Relaxed point defects in Ti3GaC (Cmcm)

Each is one defect in a periodic cell, named by the atoms that it adds and removes. Nearby atoms may have rearranged, and its site needn't be the most stable one. Unless it was free, the lattice is the bulk crystal's, which may come from another functional.

Cu in place of one Ti atom (C12CuGa12Ti35), relaxed in r2SCAN:
60
Lattice="-9.3956 0 0 0 -10.6757 0 4.6978 5.3378 8.4056" pbc="T T T"
C -4.694 -5.346 0.001
C -6.287 0.001 0.015
C -3.1 0 0.015
C 0.004 0 0.046
Ti -6.275 -6.706 0.343
Ti -3.112 -6.706 0.343
Ti 0.004 -6.678 0.311
Ti -4.693 -1.359 0.348
Ti -7.848 -1.364 0.371
Ti -1.54 -1.364 0.37
Ga -7.882 -8.012 2.103
Ga -4.693 -7.996 2.103
Ga -1.507 -8.012 2.103
Ti -7.826 -4.917 2.103
Ti -4.694 -4.914 2.103
Ti -1.562 -4.916 2.103
Ga -6.271 -2.686 2.103
Ga -3.116 -2.686 2.103
Ga 0.004 -2.744 2.103
Ti -6.185 0.439 2.103
Ti -3.202 0.438 2.103
Cu 0.003 0.399 2.102
Ti -1.539 -1.364 3.836
Ti 1.548 -1.364 3.835
Ti -6.275 -6.706 3.863
Ti -3.112 -6.706 3.863
Ti 0.004 -6.678 3.895
Ti -4.693 -1.359 3.858
C -4.694 -5.346 4.205
C -1.564 -5.327 4.209
C 1.572 -5.327 4.209
C -6.287 0.001 4.191
C -3.1 0 4.192
C 0.004 0 4.16
Ti -6.258 -3.975 4.548
Ti -3.13 -3.975 4.548
Ti 0.004 -3.959 4.548
Ti -1.548 1.367 4.525
Ti 1.557 1.367 4.524
Ti -4.693 1.363 4.55
Ti -4.694 -5.761 6.289
Ti -1.554 -5.751 6.312
Ti 1.562 -5.751 6.312
Ga -4.694 -2.657 6.306
Ga -1.572 -2.65 6.303
Ga 1.581 -2.65 6.302
Ti -3.136 -0.414 6.299
Ti 0.005 -0.423 6.322
Ti 3.144 -0.414 6.299
Ga -3.117 2.689 6.309
Ga 0.005 2.681 6.305
Ga 3.125 2.688 6.309
Ti -3.14 -3.971 8.087
Ti 0.005 -3.975 8.061
Ti 3.149 -3.971 8.087
Ti -4.694 1.379 8.063
Ti -1.56 1.363 8.063
Ti 1.568 1.363 8.064
C -3.126 0.01 8.402
C 3.134 0.011 8.402

Cu in place of one Ga atom (C12CuGa11Ti36), relaxed in r2SCAN:
60
Lattice="-9.3956 0 0 0 -10.6757 0 4.6978 5.3378 8.4056" pbc="T T T"
C 0 -10.67 0.003
C -7.831 -5.335 0.001
C -4.698 -5.336 0.001
C -1.565 -5.335 0.001
C -6.268 -0.009 0.003
C -3.127 -0.009 0.003
Ti -6.265 -6.699 0.341
Ti -3.13 -6.699 0.341
Ti 0 -6.704 0.342
Ti -4.698 -1.371 0.344
Ti -7.853 -1.37 0.373
Ti -1.543 -1.37 0.373
Ga -7.821 -8.014 2.101
Ga -4.698 -8.019 2.101
Ga -1.574 -8.014 2.101
Ti -7.867 -4.889 2.101
Ti -4.698 -4.912 2.101
Ti -1.528 -4.889 2.101
Ga -6.278 -2.691 2.101
Ga -3.118 -2.691 2.101
Cu 0 -2.673 2.101
Ti -6.27 0.417 2.101
Ti -3.125 0.417 2.101
Ti 0 0.448 2.101
Ti -1.543 -1.37 3.83
Ti 1.543 -1.37 3.83
Ti -6.265 -6.699 3.862
Ti -3.13 -6.699 3.862
Ti 0 -6.704 3.86
Ti -4.698 -1.371 3.859
C -4.698 -5.336 4.201
C -1.565 -5.335 4.201
C 1.565 -5.335 4.201
C -6.268 -0.009 4.2
C -3.127 -0.009 4.2
C 0 0.006 4.2
Ti -6.268 -3.974 4.542
Ti -3.127 -3.974 4.542
Ti 0 -3.973 4.538
Ti -4.698 1.355 4.543
Ti -1.57 1.362 4.545
Ti 1.57 1.362 4.545
Ti -4.698 -5.754 6.304
Ti -1.566 -5.766 6.305
Ti 1.566 -5.766 6.305
Ga -4.698 -2.66 6.303
Ga -1.561 -2.653 6.302
Ga 1.561 -2.653 6.302
Ti -3.132 -0.428 6.304
Ti 0 -0.416 6.304
Ti 3.132 -0.428 6.304
Ga -3.137 2.685 6.306
Ga 0 2.678 6.305
Ga 3.137 2.685 6.306
Ti -3.128 -3.976 8.063
Ti 0 -3.983 8.066
Ti 3.128 -3.976 8.063
Ti -4.698 1.365 8.071
Ti -1.571 1.364 8.067
Ti 1.571 1.364 8.067

Cu in place of one C atom (C11CuGa12Ti36), relaxed in r2SCAN:
60
Lattice="-9.3956 0 0 0 -10.6757 0 4.6978 5.3378 8.4056" pbc="T T T"
C -7.832 -5.343 0.006
C -4.694 -5.322 0.007
C -1.556 -5.343 0.006
C -6.219 -0.021 0.004
C -3.169 -0.021 0.003
Ti -6.26 -6.691 0.347
Ti -3.128 -6.691 0.347
Ti 0.004 -6.735 0.34
Ti -7.688 -1.437 0.342
Ti -1.699 -1.436 0.342
Ti -4.694 -1.385 0.357
Ga -7.811 -8.012 2.112
Ga -4.693 -8.038 2.096
Ga -1.577 -8.012 2.112
Ti -7.838 -4.905 2.098
Ti -4.694 -4.924 2.095
Ti -1.549 -4.905 2.098
Ga -6.24 -2.696 2.131
Ga -3.147 -2.696 2.131
Ga 0.004 -2.648 2.081
Ti -6.26 0.41 2.117
Ti -3.127 0.409 2.117
Ti 0.004 0.457 2.289
Ti -6.262 -6.703 3.858
Ti -3.125 -6.703 3.858
Ti 0.004 -6.726 3.856
Ti -4.694 -1.374 3.881
Ti -1.568 -1.361 3.868
Ti 1.576 -1.361 3.868
C -4.694 -5.321 4.157
C -1.558 -5.345 4.193
C 1.566 -5.345 4.193
C -6.252 -0.015 4.222
C -3.135 -0.015 4.222
C 0.004 0.001 4.272
Ti -6.277 -3.969 4.539
Ti -3.111 -3.969 4.539
Ti 0.004 -4.001 4.512
Ti -4.694 1.357 4.547
Ti -1.587 1.368 4.556
Ti 1.595 1.368 4.556
Ti -4.693 -5.81 6.158
Ga -1.462 -2.611 6.238
Ga 1.47 -2.611 6.237
Ti -1.56 -5.786 6.292
Ti 1.568 -5.786 6.292
Ga -4.693 -2.744 6.347
Ti -3.14 -0.471 6.318
Ti 3.148 -0.471 6.319
Ti 0.004 -0.361 6.328
Ga -3.145 2.667 6.306
Ga 0.004 2.672 6.306
Ga 3.153 2.667 6.306
Ti 0.004 -3.988 8.045
Ti -2.831 -3.815 8.034
Ti 2.839 -3.814 8.034
Ti -4.694 1.353 8.072
Ti -1.576 1.371 8.072
Ti 1.585 1.371 8.071
Cu -4.694 -5.071 8.393

Bi in place of one Ti atom (BiC12Ga12Ti35), relaxed in r2SCAN:
60
Lattice="-9.3956 0 0 0 -10.6757 0 4.6978 5.3378 8.4056" pbc="T T T"
C -6.288 -10.672 0.003
C -3.1 -10.672 0.004
C -7.822 -5.333 0.001
C -4.693 -5.314 0.049
C -1.566 -5.333 0.001
Ti -6.256 -6.698 0.342
Ti -3.131 -6.698 0.342
Ti 0.004 -6.691 0.3
Ti -7.829 -1.393 0.282
Ti -1.558 -1.393 0.282
Ti -4.694 -1.343 0.376
Ga -4.694 -8.023 2.103
Ga -7.766 -7.876 2.103
Ga -1.621 -7.876 2.103
Ti -7.816 -4.913 2.103
Ti -4.694 -4.862 2.103
Ti -1.571 -4.913 2.103
Ga 0.004 -2.759 2.103
Ga -6.287 -2.664 2.103
Ga -3.1 -2.664 2.103
Ti -6.251 0.447 2.103
Ti -3.136 0.447 2.103
Bi 0.005 0.43 2.103
Ti -4.694 -1.343 3.829
Ti -6.256 -6.698 3.863
Ti -3.131 -6.698 3.863
Ti 0.004 -6.691 3.906
Ti -1.558 -1.393 3.923
Ti 1.567 -1.393 3.924
C -4.694 -5.314 4.157
C -1.565 -5.333 4.204
C 1.574 -5.333 4.204
C -6.288 0.004 4.202
C -3.1 0.004 4.202
C 0.004 -0.06 4.429
Ti -6.266 -3.965 4.543
Ti -3.121 -3.965 4.543
Ti 0.004 -3.968 4.549
Ti -4.694 1.362 4.552
Ti -1.544 1.352 4.607
Ti 1.553 1.352 4.608
Ti -4.694 -5.818 6.183
Ti -1.543 -5.761 6.3
Ti 1.551 -5.761 6.3
Ga -1.579 -2.67 6.314
Ga 1.588 -2.67 6.314
Ga -4.694 -2.64 6.275
Ti -3.147 -0.423 6.311
Ti 3.155 -0.423 6.311
Ga -3.11 2.668 6.297
Ga 0.004 2.698 6.337
Ga 3.118 2.668 6.297
Ti 0.004 -0.48 6.429
Ti -3.145 -3.986 8.004
Ti 3.153 -3.986 8.004
Ti 0.004 -3.976 8.059
Ti -4.694 1.37 8.063
Ti -1.568 1.373 8.069
Ti 1.577 1.373 8.069
C -4.694 -5.398 8.183

Bi in place of one Ga atom (BiC12Ga11Ti36), relaxed in r2SCAN:
60
Lattice="-9.3956 0 0 0 -10.6757 0 4.6978 5.3378 8.4056" pbc="T T T"
C 0.004 0.006 0.007
Ti -6.253 -6.712 0.332
Ti -3.135 -6.712 0.333
Ti 0.005 -6.713 0.341
Ti -7.771 -1.325 0.305
Ti -4.694 -1.334 0.328
Ti -1.616 -1.325 0.306
Ga -7.818 -8.007 2.103
Ga -4.694 -8.007 2.103
Ga -1.57 -8.008 2.103
Ti -7.751 -5.002 2.103
Ti -4.695 -4.963 2.103
Ti -1.635 -5.001 2.103
Ga -6.167 -2.684 2.103
Ga -3.22 -2.684 2.103
Bi 0.005 -2.708 2.103
Ti -6.246 0.453 2.103
Ti -3.141 0.454 2.103
Ti 0.004 0.468 2.103
Ti -6.253 -6.712 3.873
Ti -3.135 -6.712 3.873
Ti 0.005 -6.713 3.864
Ti -4.694 -1.334 3.879
Ti -1.616 -1.325 3.901
Ti 1.624 -1.325 3.901
C -4.694 -5.347 4.213
C -1.566 -5.348 4.208
C 1.574 -5.347 4.209
C -6.248 0.036 4.21
C -3.14 0.036 4.21
C 0.004 0.006 4.199
Ti -6.252 -3.985 4.552
Ti -3.135 -3.985 4.552
Ti 0.004 -4.019 4.615
Ti -4.694 1.392 4.562
Ti -1.557 1.38 4.551
Ti 1.566 1.38 4.551
Ti -4.693 -5.768 6.314
Ti -1.559 -5.76 6.307
Ti 1.566 -5.76 6.308
Ga -4.694 -2.655 6.3
Ga -1.577 -2.652 6.295
Ga 1.585 -2.652 6.295
Ti -3.132 -0.422 6.304
Ti 0.005 -0.43 6.298
Ti 3.139 -0.421 6.304
Ga -3.113 2.687 6.317
Ga 0.004 2.683 6.311
Ga 3.121 2.687 6.317
Ti 0.004 -3.947 8.05
Ti -4.694 1.32 7.996
Ti -3.132 -3.958 8.06
Ti 3.141 -3.959 8.06
Ti -1.555 1.354 8.06
Ti 1.563 1.354 8.06
C -1.55 -5.303 8.401
C 1.558 -5.302 8.401
C -3.124 -0.009 8.402
C 0.004 -0.009 8.398
C 3.132 -0.01 8.403

Bi in place of one C atom (BiC11Ga12Ti36), relaxed in r2SCAN:
60
Lattice="-9.3956 0 0 0 -10.6757 0 4.6978 5.3378 8.4056" pbc="T T T"
C -7.837 -5.338 0
C -4.698 -5.338 0
C -1.559 -5.338 0
C -6.212 0 0
C -3.183 0 0
Bi 0 0 0
Ti -6.264 -6.688 0.336
Ti -3.132 -6.688 0.336
Ti 0 -6.704 0.354
Ti -7.499 -1.59 0.391
Ti -1.896 -1.59 0.391
Ti -4.698 -1.366 0.394
Ga -7.798 -7.99 2.097
Ga -4.698 -8.024 2.079
Ga -1.597 -7.99 2.097
Ti -4.698 -4.962 2.063
Ti -7.839 -4.887 2.091
Ti -1.556 -4.887 2.091
Ga 0 -2.651 2.096
Ti -6.238 0.447 2.126
Ti -3.158 0.447 2.126
Ga -6.164 -2.749 2.201
Ga -3.232 -2.749 2.201
Ti 0 0.597 2.444
Ti -6.286 -6.719 3.827
Ti -3.109 -6.719 3.827
Ti -1.58 -1.337 3.846
Ti 1.58 -1.337 3.846
Ti 0 -6.739 3.851
Ti -4.698 -1.329 3.893
C -4.698 -5.322 4.071
C -1.559 -5.348 4.181
C 1.559 -5.348 4.181
C -6.257 0.01 4.224
C -3.139 0.01 4.224
C 0 -0.016 4.335
Ti 0 -4.009 4.512
Ti -6.278 -4 4.56
Ti -3.117 -4 4.56
Ti -4.698 1.401 4.555
Ti -1.588 1.381 4.578
Ti 1.588 1.381 4.578
Ti -4.698 -5.935 5.961
Ga -1.466 -2.589 6.205
Ga 1.466 -2.589 6.205
Ti -1.54 -5.785 6.279
Ti 1.54 -5.785 6.279
Ga -4.698 -2.687 6.31
Ti -3.142 -0.451 6.315
Ti 3.142 -0.451 6.315
Ti 0 -0.376 6.342
Ga -3.1 2.652 6.308
Ga 0 2.686 6.327
Ga 3.1 2.652 6.308
Ti 0 -3.972 8.012
Ti -2.802 -3.748 8.015
Ti 2.802 -3.748 8.015
Ti -4.698 1.366 8.052
Ti -1.566 1.35 8.069
Ti 1.566 1.35 8.069

Ni in place of one Ti atom (C12Ga12NiTi35), relaxed in r2SCAN:
60
Lattice="-9.3956 0 0 0 -10.6757 0 4.6978 5.3378 8.4056" pbc="T T T"
C -6.261 -10.661 0.007
C -3.126 -10.661 0.007
C 0.004 -10.667 0.011
C -7.838 -5.347 0.003
C -1.551 -5.346 0.003
Ti -6.258 -6.725 0.333
Ti -3.129 -6.725 0.334
Ni 0.002 -6.608 0.311
Ti -7.821 -1.353 0.343
Ti -1.566 -1.353 0.342
Ti -4.693 -1.342 0.367
Ga -7.942 -7.963 2.061
Ga -4.694 -8.009 2.111
Ga -1.444 -7.962 2.06
Ti -7.846 -4.952 2.102
Ti -1.541 -4.952 2.102
Ti -4.694 -4.922 2.101
Ga -6.271 -2.698 2.102
Ga -3.116 -2.698 2.102
Ga 0.004 -2.7 2.096
Ti 0.004 0.379 2.114
Ti -6.302 0.482 2.101
Ti -3.084 0.482 2.101
Ti -6.279 -6.712 3.844
Ti -3.108 -6.712 3.844
Ti -4.693 -1.344 3.844
Ti 0.004 -6.692 3.931
Ti -1.56 -1.358 3.862
Ti 1.568 -1.358 3.862
C -4.693 -5.351 4.201
C -1.565 -5.332 4.221
C 1.574 -5.332 4.221
C -6.263 0.004 4.201
C -3.124 0.004 4.201
C 0.004 0.001 4.214
Ti -6.257 -3.982 4.541
Ti -3.13 -3.982 4.541
Ti -4.693 1.376 4.54
Ti -1.556 1.371 4.549
Ti 1.565 1.371 4.549
Ti 0.004 -3.967 4.554
Ti -4.694 -5.756 6.307
Ti -1.566 -5.756 6.317
Ti 1.575 -5.756 6.317
Ga -1.596 -2.657 6.299
Ga 1.604 -2.656 6.299
Ga -4.693 -2.647 6.311
Ti -3.148 -0.435 6.303
Ti 0.004 -0.443 6.3
Ti 3.157 -0.435 6.303
Ga -3.129 2.683 6.311
Ga 0.004 2.684 6.335
Ga 3.137 2.682 6.311
Ti -3.138 -3.964 8.065
Ti 0.004 -3.955 8.058
Ti 3.146 -3.964 8.065
Ti -4.694 1.318 8.074
Ti -1.567 1.343 8.068
Ti 1.575 1.343 8.068
C 0.004 -0.018 8.405

Ni in place of one Ga atom (C12Ga11NiTi36), relaxed in r2SCAN:
60
Lattice="-9.3956 0 0 0 -10.6757 0 4.6978 5.3378 8.4056" pbc="T T T"
C -9.391 -10.666 0.003
C -7.828 -5.326 0.005
C -4.694 -5.339 0.004
C -1.56 -5.326 0.005
C -6.265 -0.013 0.005
C -3.122 -0.012 0.005
Ti -6.267 -6.694 0.346
Ti -3.12 -6.694 0.346
Ti 0.004 -6.697 0.349
Ti -4.693 -1.374 0.338
Ti -7.869 -1.383 0.41
Ti -1.518 -1.383 0.41
Ga -7.816 -8.014 2.103
Ga -4.694 -8.018 2.103
Ga -1.571 -8.014 2.103
Ti -4.693 -4.911 2.103
Ti -7.896 -4.841 2.103
Ti -1.491 -4.841 2.103
Ga -6.26 -2.692 2.103
Ga -3.126 -2.692 2.103
Ni 0.002 -2.661 2.103
Ti -6.268 0.417 2.103
Ti -3.119 0.417 2.103
Ti 0.004 0.457 2.103
Ti -1.518 -1.383 3.796
Ti 1.526 -1.383 3.796
Ti -6.267 -6.694 3.86
Ti -3.12 -6.694 3.86
Ti 0.004 -6.697 3.857
Ti -4.693 -1.374 3.868
C -4.694 -5.339 4.202
C -1.56 -5.326 4.2
C 1.568 -5.326 4.2
C -6.265 -0.013 4.201
C -3.122 -0.012 4.201
C 0.004 0.01 4.203
Ti 0.004 -3.958 4.525
Ti -4.694 1.353 4.546
Ti -1.569 1.358 4.545
Ti 1.577 1.358 4.545
Ti -6.257 -3.975 4.551
Ti -3.13 -3.975 4.551
Ti -4.693 -5.758 6.307
Ti -1.564 -5.765 6.306
Ti 1.572 -5.765 6.306
Ga -4.694 -2.655 6.312
Ga -1.555 -2.65 6.303
Ga 1.564 -2.65 6.302
Ti -3.126 -0.427 6.305
Ti 0.004 -0.42 6.304
Ti 3.134 -0.428 6.305
Ga -3.134 2.688 6.309
Ga 0.004 2.683 6.299
Ga 3.142 2.688 6.309
Ti -3.121 -3.98 8.067
Ti 0.004 -3.985 8.066
Ti 3.129 -3.98 8.066
Ti -4.694 1.38 8.086
Ti -1.559 1.363 8.06
Ti 1.568 1.363 8.06

Ni in place of one C atom (C11Ga12NiTi36), relaxed in r2SCAN:
60
Lattice="-9.3956 0 0 0 -10.6757 0 4.6978 5.3378 8.4056" pbc="T T T"
Ni 0.004 -10.337 0.011
C -7.832 -5.349 0.004
C -4.694 -5.32 0.009
C -1.555 -5.349 0.004
C -6.22 -0.027 0.002
C -3.167 -0.027 0.002
Ti 0.004 -6.755 0.336
Ti -6.256 -6.694 0.345
Ti -3.131 -6.694 0.345
Ti -7.742 -1.393 0.332
Ti -1.646 -1.393 0.332
Ti -4.694 -1.396 0.354
Ga -7.791 -8.008 2.117
Ga -4.694 -8.036 2.102
Ga -1.596 -8.009 2.117
Ti -7.838 -4.919 2.098
Ti -4.694 -4.91 2.099
Ti -1.549 -4.919 2.098
Ga -6.265 -2.691 2.116
Ga -3.122 -2.691 2.117
Ga 0.004 -2.669 2.089
Ti -6.241 0.403 2.121
Ti -3.146 0.403 2.121
Ti 0.004 0.461 2.258
Ti -6.252 -6.697 3.872
Ti -3.135 -6.697 3.871
Ti 0.004 -6.733 3.853
Ti -4.694 -1.385 3.868
Ti -1.563 -1.36 3.866
Ti 1.572 -1.36 3.866
C -1.56 -5.35 4.193
C -4.693 -5.315 4.177
C 1.569 -5.35 4.193
C -6.253 -0.021 4.222
C -3.134 -0.021 4.222
C 0.004 0.005 4.265
Ti -6.28 -3.965 4.538
Ti -3.107 -3.965 4.538
Ti 0.004 -4.007 4.511
Ti -4.693 1.347 4.546
Ti -1.591 1.365 4.552
Ti 1.599 1.365 4.552
Ti -4.694 -5.76 6.222
Ga -1.458 -2.615 6.238
Ga 1.466 -2.614 6.238
Ti -1.53 -5.792 6.285
Ti 1.539 -5.792 6.286
Ga -4.694 -2.746 6.339
Ti -3.142 -0.482 6.317
Ti 3.15 -0.482 6.317
Ti 0.004 -0.361 6.328
Ga -3.152 2.677 6.307
Ga 0.004 2.659 6.304
Ga 3.161 2.677 6.308
Ti -2.842 -3.829 8.031
Ti 2.85 -3.829 8.031
Ti 0.004 -3.991 8.052
Ti -4.694 1.337 8.069
Ti -1.581 1.367 8.068
Ti 1.589 1.367 8.068

Zr in place of one Ti atom (C12Ga12Ti35Zr), relaxed in r2SCAN:
60
Lattice="-9.3956 0 0 0 -10.6757 0 4.6978 5.3378 8.4056" pbc="T T T"
C -7.827 -5.343 0.004
C -4.694 -5.318 0.016
C -1.56 -5.343 0.004
Ti -6.247 -6.691 0.336
Ti -3.14 -6.691 0.336
Ti -7.819 -1.368 0.312
Ti -4.694 -1.367 0.345
Ti -1.568 -1.368 0.312
Ti 0.004 -6.717 0.356
Ga -7.748 -7.974 2.103
Ga -4.694 -8.014 2.103
Ga -1.638 -7.974 2.103
Ti -7.828 -4.919 2.103
Ti -4.693 -4.886 2.103
Ti -1.559 -4.919 2.103
Ga -6.278 -2.669 2.103
Ga -3.109 -2.669 2.103
Ga 0.004 -2.67 2.103
Ti -6.238 0.417 2.103
Ti -3.149 0.418 2.103
Zr 0.004 0.484 2.103
Ti 0.004 -6.717 3.85
Ti -6.247 -6.69 3.869
Ti -3.14 -6.691 3.869
Ti -4.694 -1.367 3.861
Ti -1.568 -1.368 3.894
Ti 1.576 -1.368 3.894
C -4.694 -5.318 4.189
C -1.56 -5.343 4.202
C 1.569 -5.343 4.202
C -6.256 -0.001 4.211
C -3.132 0 4.211
C 0.004 -0.016 4.292
Ti -6.267 -3.967 4.545
Ti -3.12 -3.967 4.545
Ti 0.004 -3.987 4.543
Ti -4.694 1.361 4.548
Ti -1.573 1.365 4.578
Ti 1.582 1.364 4.578
Ti -4.694 -5.764 6.268
Ti -1.558 -5.769 6.298
Ti 1.566 -5.768 6.298
Ga -4.693 -2.652 6.297
Ga -1.551 -2.659 6.306
Ga 1.559 -2.659 6.306
Ti -3.131 -0.43 6.313
Ti 0.004 -0.427 6.343
Ti 3.14 -0.431 6.314
Ga -3.139 2.679 6.305
Ga 0.004 2.685 6.314
Ga 3.147 2.679 6.305
Ti -3.116 -3.973 8.034
Ti 3.125 -3.973 8.034
Ti 0.004 -3.977 8.063
Ti -4.694 1.351 8.069
Ti -1.569 1.371 8.066
Ti 1.578 1.371 8.066
C -4.694 -5.354 8.32
C -1.558 -5.339 8.401
C 1.566 -5.338 8.401

Zr in place of one Ga atom (C12Ga11Ti36Zr), relaxed in r2SCAN:
60
Lattice="-9.3956 0 0 0 -10.6757 0 4.6978 5.3378 8.4056" pbc="T T T"
C -6.253 -10.659 0.002
C -3.142 -10.659 0.002
C -4.698 -5.306 0.008
Ti -6.239 -6.701 0.332
Ti -3.157 -6.701 0.332
Ti 0 -6.74 0.327
Ti -7.826 -1.327 0.311
Ti -1.57 -1.327 0.311
Ti -4.698 -1.369 0.369
Ga -7.798 -8.005 2.101
Ga -4.698 -8.025 2.101
Ga -1.597 -8.005 2.101
Ti -7.791 -5.037 2.101
Ti -1.604 -5.037 2.101
Ti -4.698 -4.871 2.101
Zr 0 -2.769 2.101
Ga -6.326 -2.686 2.101
Ga -3.07 -2.686 2.101
Ti -6.249 0.44 2.101
Ti -3.146 0.44 2.101
Ti 0 0.487 2.101
Ti -4.698 -1.369 3.834
Ti -6.239 -6.701 3.871
Ti -3.157 -6.701 3.871
Ti 0 -6.74 3.876
Ti -1.57 -1.327 3.892
Ti 1.57 -1.327 3.892
C -1.569 -5.391 4.224
C 1.569 -5.391 4.224
C -4.698 -5.306 4.195
C -6.253 0.016 4.201
C -3.142 0.016 4.201
C 0 0.04 4.209
Ti -6.311 -3.96 4.515
Ti -3.085 -3.96 4.515
Ti 0 -4.018 4.569
Ti -4.698 1.366 4.553
Ti -1.573 1.382 4.555
Ti 1.573 1.382 4.555
Ti -1.565 -5.778 6.317
Ti 1.565 -5.778 6.317
Ti -4.698 -5.704 6.292
Ga -4.698 -2.677 6.271
Ga -1.55 -2.639 6.307
Ga 1.55 -2.639 6.307
Ti -3.133 -0.44 6.291
Ti 0 -0.367 6.317
Ti 3.133 -0.44 6.291
Ga -3.148 2.699 6.301
Ga 0 2.661 6.337
Ga 3.148 2.699 6.301
Ti -4.698 1.319 8.04
Ti -3.125 -3.956 8.053
Ti 0 -3.972 8.055
Ti 3.125 -3.956 8.053
Ti -1.613 1.378 8.094
Ti 1.613 1.378 8.094
C -4.698 -5.298 8.399
C -3.129 -0.053 8.385
C 3.129 -0.053 8.385

Zr in place of one C atom (C11Ga12Ti36Zr), relaxed in r2SCAN:
60
Lattice="-9.3956 0 0 0 -10.6757 0 4.6978 5.3378 8.4056" pbc="T T T"
Ti -6.226 -6.696 0.243
Ti -3.161 -6.696 0.243
Ti -7.51 -1.593 0.214
Ti -1.877 -1.593 0.214
Ti 0.004 -6.74 0.366
Ti -4.694 -1.337 0.359
Zr 0.004 -0.456 0.963
Ga -4.694 -7.995 2.089
Ga -7.59 -7.831 2.066
Ga -1.797 -7.831 2.066
Ti -4.694 -4.954 2.093
Ti -7.797 -4.946 2.068
Ti -1.591 -4.946 2.068
Ga 0.004 -2.848 2.118
Ga -6.193 -2.733 2.138
Ga -3.194 -2.733 2.138
Ti -6.29 0.443 2.072
Ti -3.097 0.443 2.072
Ti 0.004 1.19 2.51
Ti 0.004 -6.736 3.803
Ti -4.694 -1.359 3.844
Ti -1.519 -1.309 3.774
Ti 1.527 -1.309 3.774
Ti -6.214 -6.681 3.917
Ti -3.173 -6.681 3.916
C -4.694 -5.299 4.232
C -1.568 -5.348 4.173
C 1.576 -5.348 4.173
C -6.267 -0.008 4.17
C -3.121 -0.008 4.17
C 0.004 0.043 4.272
Ti -6.271 -3.963 4.538
Ti -3.116 -3.963 4.538
Ti 0.004 -4.01 4.518
Ti -4.694 1.348 4.5
Ti -1.605 1.392 4.611
Ti 1.614 1.392 4.611
Ga -1.538 -2.641 6.242
Ga 1.546 -2.641 6.242
Ti -1.545 -5.767 6.259
Ti 1.553 -5.767 6.259
Ti -4.694 -5.728 6.341
Ga -4.694 -2.697 6.318
Ti -3.145 -0.46 6.275
Ti 3.153 -0.46 6.275
Ti 0.004 -0.408 6.3
Ga -3.182 2.659 6.253
Ga 0.004 2.712 6.321
Ga 3.19 2.659 6.253
Ti 0.004 -3.951 8.026
Ti -3.038 -3.939 8.045
Ti 3.046 -3.939 8.045
Ti -1.577 1.357 8.03
Ti 1.585 1.357 8.03
Ti -4.694 1.351 8.064
C -1.516 -5.315 8.365
C 1.524 -5.315 8.365
C -3.136 -0.028 8.367
C 0.004 0.032 8.397
C 3.144 -0.028 8.367

As in place of one Ti atom (AsC12Ga12Ti35), relaxed in r2SCAN:
60
Lattice="-9.3956 0 0 0 -10.6757 0 4.6978 5.3378 8.4056" pbc="T T T"
C -6.294 -10.659 0.013
C -3.093 -10.659 0.013
C -7.817 -5.312 0
C -4.694 -5.344 0.021
C -1.571 -5.312 0
Ti 0.004 -6.646 0.297
Ti -7.847 -1.368 0.331
Ti -1.54 -1.369 0.33
Ti -6.275 -6.706 0.366
Ti -3.113 -6.706 0.366
Ti -4.694 -1.32 0.372
Ga -7.935 -7.958 2.096
Ga -4.693 -8.042 2.1
Ga -1.452 -7.958 2.096
Ti -7.799 -4.891 2.103
Ti -4.693 -4.907 2.099
Ti -1.589 -4.891 2.103
Ga 0.004 -2.779 2.108
Ga -6.243 -2.673 2.099
Ga -3.144 -2.673 2.099
Ti -6.32 0.472 2.102
Ti -3.067 0.472 2.102
As 0.003 0.151 2.22
Ti -6.279 -6.71 3.835
Ti -3.108 -6.71 3.835
Ti -4.694 -1.322 3.829
Ti 0.004 -6.647 3.906
Ti -1.57 -1.399 3.894
Ti 1.579 -1.398 3.894
C -4.694 -5.346 4.173
C -1.569 -5.316 4.207
C 1.578 -5.316 4.207
C -6.288 0.013 4.194
C -3.099 0.013 4.195
C 0.004 -0.049 4.312
Ti -6.249 -3.973 4.542
Ti -3.138 -3.973 4.542
Ti -4.694 1.377 4.547
Ti 0.004 -3.941 4.559
Ti -1.528 1.356 4.552
Ti 1.537 1.356 4.552
Ti -4.693 -5.823 6.226
Ti -1.551 -5.741 6.311
Ti 1.559 -5.741 6.311
Ga -1.602 -2.662 6.319
Ga 1.61 -2.662 6.319
Ga -4.694 -2.624 6.281
Ti -3.14 -0.4 6.302
Ti 3.148 -0.4 6.302
Ga -3.086 2.677 6.294
Ga 0.004 2.706 6.315
Ga 3.094 2.677 6.293
Ti 0.004 -0.483 6.369
Ti -3.167 -3.98 8.035
Ti 3.175 -3.98 8.035
Ti 0.004 -3.962 8.065
Ti -4.694 1.401 8.055
Ti -1.55 1.367 8.063
Ti 1.559 1.368 8.063
C -4.694 -5.361 8.279
